Relaxed surfaces of Sr3GaP3 (Cmce)

Miller indices refer to the conventional cell with roughly a = 18.8 Å, b = 6.4 Å, c = 12.4 Å. A slab's termination, or an adsorbate's site, needn't be the most stable one. Unless it was free, the lattice is the bulk crystal's, which may come from another functional.

A (001) slab (4 Ga, 12 P and 12 Sr atoms), relaxed in r2SCAN+rVV10:
28
Lattice="6.3817 0 0 3.1908 9.3667 0 0 0 25.2879" pbc="T T F"
Sr 5.189 0 7.697
Sr 1.244 3.378 8.022
Sr 4.435 5.988 8.022
P 4.525 2.96 8.065
P 7.716 6.407 8.065
P 1.88 0 8.251
Ga 3.192 1.598 9.529
Ga 6.383 7.769 9.529
P 4.493 0 10.813
P 1.878 2.984 11.016
P 5.069 6.382 11.016
Sr 5.147 3.286 11.183
Sr 8.338 6.081 11.183
Sr 1.137 0 11.373
Sr 4.328 0 13.915
Sr 1.956 3.286 14.105
Sr 5.147 6.081 14.105
P 5.069 2.984 14.272
P 8.26 6.382 14.272
P 1.302 0 14.475
Ga 6.383 1.598 15.759
Ga 3.192 7.769 15.759
P 5.07 0 17.037
P 1.334 2.96 17.223
P 4.525 6.407 17.223
Sr 4.435 3.378 17.266
Sr 7.626 5.988 17.266
Sr 1.999 0 17.591

A (100) slab (8 Ga, 24 P and 24 Sr atoms), relaxed in r2SCAN+rVV10:
56
Lattice="6.3817 0 0 0 12.3853 0 0 0 31.3776" pbc="T T F"
Sr 1.249 1.688 7.775
Sr 4.439 4.504 7.775
Sr 1.942 7.881 7.775
Sr 5.133 10.697 7.775
P 4.529 1.438 8.011
P 1.338 4.755 8.011
P 5.044 7.631 8.011
P 1.853 10.947 8.011
Ga 3.191 0 9.384
Ga 0 6.193 9.384
P 1.894 1.281 11.007
Sr 5.243 1.829 11.008
Sr 2.053 4.363 11.008
P 5.084 4.911 11.007
P 1.297 7.474 11.007
Sr 4.329 8.022 11.008
Sr 1.138 10.556 11.008
P 4.488 11.104 11.007
Ga 3.191 0 12.619
Ga 0 6.193 12.619
P 4.497 1.478 13.981
P 1.306 4.715 13.981
P 5.075 7.67 13.981
P 1.884 10.908 13.981
Sr 1.214 1.623 14.308
Sr 4.404 4.57 14.308
Sr 1.977 7.816 14.308
Sr 5.168 10.762 14.308
Sr 4.404 1.623 17.069
Sr 1.214 4.57 17.069
Sr 5.168 7.816 17.069
Sr 1.977 10.762 17.069
P 1.306 1.478 17.396
P 4.497 4.715 17.396
P 1.884 7.67 17.396
P 5.075 10.908 17.396
Ga 0 0 18.759
Ga 3.191 6.193 18.759
P 5.084 1.281 20.371
Sr 2.053 1.829 20.369
Sr 5.243 4.363 20.369
P 1.894 4.911 20.371
P 4.488 7.474 20.371
Sr 1.138 8.022 20.369
Sr 4.329 10.556 20.369
P 1.297 11.104 20.371
Ga 0 0 21.993
Ga 3.191 6.193 21.993
P 1.338 1.438 23.367
P 4.529 4.755 23.367
P 1.853 7.631 23.367
P 5.044 10.947 23.367
Sr 4.439 1.688 23.602
Sr 1.249 4.504 23.602
Sr 5.133 7.881 23.602
Sr 1.942 10.697 23.602
